Relaxed structures: Im-3m Fe(100) on P4/nmm BiOCl(001)

2 cells of Fe(100) on 1 of BiOCl(001), with [011] along [100]; the film is strained by −3.6% and −3.6% in the plane and +3.9% along its normal. The learned potential PET-MAD placed the film on the substrate, for up to three pairs of terminations. DFT then relaxed up to 6 Å on each side of the interface, with the rest of the substrate held and the rest of the film rigid, and the same atoms of each slab alone.

The interface (Bi6Cl6Fe18O6), relaxed in r2SCAN+rVV10:
36
Lattice="3.8929 0 0 0 3.8929 0 0 0 48" pbc="T T F"
Cl 1.946 0.005 7.133
Bi 3.888 1.946 8.509
O 3.892 0.004 9.763
O 1.945 1.949 9.762
Bi 1.944 0.005 11.012
Cl 0 1.946 12.351
Cl 1.946 0 14.526
Bi 0 1.946 15.857
O 0 0 17.115
O 1.946 1.946 17.115
Bi 1.946 0 18.373
Cl 0 1.946 19.703
Cl 1.946 0 21.878
Bi 0 1.945 23.197
O 1.946 1.952 24.461
O 3.892 3.89 24.461
Bi 1.946 0.004 25.685
Cl 3.892 1.95 27.107
Fe 2.883 0.943 29.379
Fe 1.008 2.96 29.38
Fe 0.972 0.978 30.879
Fe 2.918 2.925 30.879
Fe 2.919 0.979 32.373
Fe 0.971 2.924 32.373
Fe 0.971 0.978 33.891
Fe 2.918 2.925 33.891
Fe 2.918 0.978 35.389
Fe 0.971 2.925 35.389
Fe 0.971 0.978 36.873
Fe 2.918 2.925 36.873
Fe 2.918 0.978 38.357
Fe 0.971 2.925 38.357
Fe 0.971 0.978 39.84
Fe 2.918 2.925 39.84
Fe 2.918 0.978 41.324
Fe 0.971 2.925 41.324

The strained slab of Im-3m Fe(100) alone (Fe18), relaxed in r2SCAN+rVV10:
18
Lattice="3.8929 0 0 0 3.8929 0 0 0 25.6" pbc="T T F"
Fe 2.911 0.983 6.847
Fe 0.965 2.93 6.847
Fe 0.964 0.984 8.316
Fe 2.911 2.93 8.316
Fe 2.911 0.984 9.816
Fe 0.964 2.93 9.816
Fe 0.964 0.984 11.315
Fe 2.911 2.93 11.315
Fe 2.911 0.984 12.8
Fe 0.964 2.93 12.8
Fe 0.964 0.984 14.284
Fe 2.911 2.93 14.284
Fe 2.911 0.984 15.767
Fe 0.964 2.93 15.767
Fe 0.964 0.984 17.251
Fe 2.911 2.93 17.251
Fe 2.911 0.984 18.735
Fe 0.964 2.93 18.735
